Relaxed structures: F-43m InP(110) on P42/mnm MgH2(101)

4 cells of InP(110) on 4 of MgH2(101), with [1-1-2] along [1-1-1]; the film is strained by +1.3% and −3.2% in the plane and +1.1% along its normal. The learned potential PET-MAD placed the film on the substrate, for up to three pairs of terminations. DFT then relaxed up to 6 Å on each side of the interface, with the rest of the substrate held and the rest of the film rigid, and the same atoms of each slab alone.

The interface (128 H, 44 In, 64 Mg and 44 P atoms), relaxed in r2SCAN+rVV10:
280
Lattice="4.4675 5.3745 0 -8.9351 10.749 0 0 0 56" pbc="T T F"
H 0.845 2.51 6.993
H -3.08 5.19 6.996
H 1.387 5.19 6.996
H -3.623 7.884 6.993
H 0.845 7.884 6.993
H -7.548 10.565 6.996
H -3.08 10.565 6.996
H -3.623 13.259 6.993
Mg 0.18 0.994 7.812
Mg -2.409 3.679 7.813
Mg 2.058 3.679 7.813
Mg -4.287 6.368 7.812
Mg 0.18 6.368 7.812
Mg -6.877 9.054 7.813
Mg -2.409 9.054 7.813
Mg -4.287 11.743 7.812
H -1.39 2.025 8.463
H -0.844 4.713 8.463
H 3.623 4.713 8.463
H -5.858 7.399 8.463
H -1.39 7.399 8.463
H -5.312 10.087 8.463
H -0.844 10.087 8.463
H -5.858 12.774 8.463
H 1.374 3.503 9.573
H -3.602 6.186 9.571
H 0.866 6.186 9.571
H -3.094 8.878 9.573
H 1.374 8.878 9.573
H -8.069 11.561 9.571
H -3.602 11.561 9.571
H -3.094 14.252 9.573
Mg -0.032 4.611 10.252
Mg -2.201 7.298 10.252
Mg 2.267 7.298 10.252
Mg -4.5 9.986 10.252
Mg -0.032 9.986 10.252
Mg -6.668 12.673 10.252
Mg -2.201 12.673 10.252
Mg -4.5 15.36 10.252
H -0.858 3.038 11.012
H -1.381 5.723 11.007
H 3.086 5.722 11.007
H -5.326 8.413 11.012
H -0.858 8.413 11.012
H -5.849 11.097 11.007
H -1.381 11.097 11.007
H -5.326 13.787 11.012
H 1.389 1.826 11.995
H -3.619 4.51 11.992
H 0.848 4.51 11.992
H -3.078 7.2 11.995
H 1.389 7.2 11.995
H -8.087 9.884 11.992
H -3.62 9.884 11.992
H -3.078 12.575 11.995
Mg 0 2.93 12.735
Mg -2.234 5.617 12.735
Mg 2.234 5.617 12.735
Mg -4.468 8.304 12.735
Mg 0 8.304 12.735
Mg -6.701 10.992 12.735
Mg -2.234 10.992 12.735
Mg -4.468 13.679 12.735
H -0.872 1.375 13.492
H -1.362 4.062 13.492
H 3.106 4.062 13.492
H -5.34 6.749 13.492
H -0.872 6.749 13.492
H -5.829 9.436 13.492
H -1.362 9.436 13.492
H -5.34 12.123 13.492
H 0.872 2.824 14.462
H -3.106 5.511 14.462
H 1.362 5.511 14.462
H -3.596 8.199 14.462
H 0.872 8.199 14.462
H -7.573 10.886 14.462
H -3.106 10.886 14.462
H -3.596 13.573 14.462
Mg 0 1.269 15.219
Mg -2.234 3.956 15.219
Mg 2.234 3.956 15.219
Mg -4.468 6.643 15.219
Mg 0 6.643 15.219
Mg -6.701 9.331 15.219
Mg -2.234 9.331 15.219
Mg -4.468 12.018 15.219
H -1.362 2.401 15.976
H -0.872 5.088 15.976
H 3.595 5.088 15.976
H -5.829 7.775 15.976
H -1.362 7.775 15.976
H -5.34 10.463 15.976
H -0.872 10.463 15.976
H -5.829 13.15 15.976
H 0.872 1.163 16.945
H -3.106 3.851 16.945
H 1.362 3.851 16.945
H -3.595 6.538 16.945
H 0.872 6.538 16.945
H -7.573 9.225 16.945
H -3.106 9.225 16.945
H -3.596 11.912 16.945
Mg 0 4.983 17.702
Mg -2.234 7.67 17.702
Mg 2.234 7.67 17.702
Mg -4.468 10.357 17.702
Mg 0 10.357 17.702
Mg -6.701 13.044 17.702
Mg -2.234 13.044 17.702
Mg -4.468 15.732 17.702
H -0.872 3.427 18.459
H -1.362 6.114 18.459
H 3.106 6.114 18.459
H -5.34 8.802 18.459
H -0.872 8.802 18.459
H -5.829 11.489 18.459
H -1.362 11.489 18.459
H -5.34 14.176 18.459
H 1.362 2.19 19.429
H -3.596 4.877 19.429
H 0.872 4.877 19.429
H -3.106 7.564 19.429
H 1.362 7.564 19.429
H -8.063 10.252 19.429
H -3.596 10.251 19.429
H -3.106 12.939 19.429
Mg 0 3.322 20.186
Mg -2.234 6.009 20.186
Mg 2.234 6.009 20.186
Mg -4.468 8.696 20.186
Mg 0 8.696 20.186
Mg -6.701 11.383 20.186
Mg -2.234 11.383 20.186
Mg -4.468 14.071 20.186
H -1.392 4.418 20.913
H 3.075 4.426 20.944
H -0.839 7.096 20.861
H -1.377 9.795 20.856
H -5.319 12.508 20.903
H -0.874 1.748 20.973
H -5.354 7.139 20.957
H -5.785 9.866 20.975
H -3.075 5.908 21.92
H 1.376 5.884 21.888
H -3.621 8.568 21.886
H 0.831 8.55 21.943
H -3.122 11.226 21.918
H -3.571 14.034 21.922
H 0.758 3.257 21.962
H -7.525 11.324 21.993
Mg -0.052 6.886 22.592
Mg -2.167 9.591 22.551
Mg -4.506 12.467 22.633
Mg -2.215 4.304 22.679
Mg 2.155 4.34 22.683
Mg -4.462 7.01 22.704
Mg -6.575 9.754 22.73
Mg -0.059 1.685 22.755
H -1.492 7.925 23.213
H -0.854 10.757 23.304
H -6.032 13.463 23.293
H -0.773 5.302 23.382
H 3.55 5.441 23.45
H -5.716 8.246 23.518
H -1.482 2.721 23.596
H -5.192 10.928 23.664
H -3.491 12.626 24.165
H -3.08 4.47 24.349
H 0.837 6.747 24.278
H -2.958 9.457 24.285
H 0.854 1.478 24.496
H -3.789 6.964 24.515
H -7.3 9.731 24.492
H 1.28 4.24 24.568
Mg -3.627 10.959 24.987
Mg -4.408 15.846 25.04
Mg -2.09 7.815 25.052
Mg 2.197 2.673 25.156
Mg 1.51 8.176 25.169
Mg -0.209 10.66 25.163
Mg -0.095 5.365 25.33
Mg -6.635 8.099 25.265
H -0.443 8.755 25.368
H -5.084 14.202 25.434
H -1.83 11.629 25.504
H -1.603 6.225 25.742
H -1.464 3.687 26.298
H -4.003 11.991 26.451
H -2.717 8.608 26.638
H -0.307 0.388 26.706
P 1.084 6.605 27.545
P -5.793 9.199 27.531
P 2.138 2.641 27.701
P -4.28 5.346 27.688
In -3.678 7.787 27.948
In -5.003 11.614 27.939
In -2.437 3.634 27.975
In 3.035 5.02 27.969
In -0.228 6.369 29.747
In -7.01 8.924 29.776
In -1.274 10.391 29.754
P -3.349 11.902 29.841
In 0.902 2.268 29.874
P -2.147 8.033 29.925
P -0.992 3.953 29.961
P -4.41 16.02 29.967
P 1.138 6.637 31.913
P -5.584 9.273 31.898
P 0.034 10.682 31.936
In -2.499 3.654 31.994
In 3.079 4.982 32.012
In -3.586 7.687 31.983
In -4.705 11.65 31.98
P -6.632 13.327 31.968
In 0.888 2.289 34.064
P -1.064 3.934 34.063
In -0.229 6.32 34.064
P -2.181 7.965 34.063
In -6.93 9.007 34.064
In -1.345 10.351 34.064
P -3.298 11.996 34.063
P -4.415 16.026 34.063
In -2.462 3.633 36.168
In 3.122 4.976 36.168
P 1.17 6.621 36.168
In -3.579 7.664 36.168
P -5.532 9.308 36.168
P 0.053 10.652 36.168
In -4.696 11.695 36.168
P -6.649 13.339 36.168
In 0.888 2.289 38.273
P -1.064 3.934 38.272
In -0.229 6.32 38.273
P -2.181 7.965 38.272
In -6.93 9.007 38.273
In -1.345 10.351 38.273
P -3.298 11.996 38.272
P -4.415 16.026 38.272
In -2.462 3.633 40.378
In 3.122 4.976 40.378
P 1.17 6.621 40.377
In -3.579 7.664 40.378
P -5.532 9.308 40.377
P 0.053 10.652 40.377
In -4.696 11.695 40.378
P -6.649 13.339 40.377
In 0.888 2.289 42.482
P -1.064 3.934 42.481
In -0.229 6.32 42.482
P -2.181 7.965 42.481
In -6.93 9.007 42.482
In -1.345 10.351 42.482
P -3.298 11.996 42.481
P -4.415 16.026 42.481
In -2.483 3.632 44.552
In 3.102 4.976 44.552
P 1.141 6.615 44.608
In -3.599 7.663 44.552
P -5.56 9.303 44.608
P 0.024 10.646 44.608
In -4.716 11.694 44.552
P -6.677 13.334 44.608
P -1.068 3.925 46.665
P -2.185 7.956 46.665
P -3.302 11.987 46.665
P -4.419 16.018 46.665
In 0.883 2.278 46.765
In -0.234 6.309 46.765
In -6.935 8.996 46.765
In -1.35 10.34 46.765
In -2.868 3.543 48.369
In 2.716 4.887 48.369
In -3.985 7.574 48.369
In -5.102 11.605 48.369
P 2.098 2.547 49.021
P 0.981 6.578 49.021
P -5.72 9.265 49.021
P -0.136 10.609 49.021

The strained slab of F-43m InP(110) alone (44 In and 44 P atoms), relaxed in r2SCAN+rVV10:
88
Lattice="4.4675 5.3745 0 -8.9351 10.749 0 0 0 34.56" pbc="T T F"
P 2.079 2.543 6.52
P 0.962 6.574 6.52
P -5.739 9.261 6.52
P -0.155 10.604 6.52
In -2.879 3.538 7.174
In 2.706 4.882 7.174
In -3.996 7.569 7.174
In -5.113 11.6 7.174
In 0.881 2.284 8.772
In -0.236 6.314 8.772
In -6.937 9.002 8.772
In -1.353 10.345 8.772
P -1.078 3.927 8.887
P -2.195 7.958 8.887
P -3.312 11.989 8.887
P -4.428 16.02 8.887
P 1.127 6.612 10.94
P -5.575 9.3 10.94
P 0.01 10.643 10.94
P -6.692 13.33 10.94
In -2.495 3.629 10.994
In 3.09 4.973 10.994
In -3.611 7.66 10.994
In -4.728 11.691 10.994
In 0.876 2.287 13.071
P -1.077 3.932 13.07
In -0.241 6.318 13.071
P -2.194 7.963 13.07
In -6.943 9.005 13.071
In -1.358 10.349 13.071
P -3.311 11.993 13.07
P -4.428 16.024 13.07
In -2.475 3.631 15.176
In 3.109 4.974 15.176
P 1.157 6.619 15.175
In -3.592 7.662 15.176
P -5.544 9.306 15.175
P 0.04 10.65 15.175
In -4.709 11.693 15.176
P -6.661 13.337 15.175
In 0.876 2.287 17.28
P -1.077 3.932 17.279
In -0.241 6.318 17.28
P -2.194 7.963 17.279
In -6.943 9.005 17.28
In -1.358 10.349 17.28
P -3.311 11.993 17.279
P -4.428 16.024 17.279
In -2.475 3.631 19.385
In 3.109 4.974 19.385
P 1.157 6.619 19.384
In -3.592 7.662 19.385
P -5.544 9.306 19.384
P 0.04 10.65 19.384
In -4.709 11.693 19.385
P -6.661 13.337 19.384
In 0.876 2.287 21.489
P -1.077 3.932 21.489
In -0.241 6.318 21.489
P -2.194 7.963 21.489
In -6.943 9.005 21.489
In -1.358 10.349 21.489
P -3.311 11.993 21.489
P -4.428 16.024 21.489
In -2.495 3.63 23.559
In 3.089 4.974 23.559
P 1.129 6.613 23.616
In -3.612 7.661 23.559
P -5.573 9.301 23.616
P 0.012 10.644 23.616
In -4.729 11.692 23.559
P -6.69 13.331 23.616
P -1.081 3.923 25.672
P -2.198 7.954 25.672
P -3.314 11.985 25.672
P -4.431 16.016 25.672
In 0.871 2.276 25.773
In -0.246 6.307 25.773
In -6.948 8.994 25.773
In -1.363 10.338 25.773
In -2.881 3.541 27.376
In 2.703 4.885 27.376
In -3.998 7.572 27.376
In -5.115 11.603 27.376
P 2.086 2.545 28.028
P 0.969 6.576 28.028
P -5.733 9.263 28.028
P -0.148 10.607 28.028
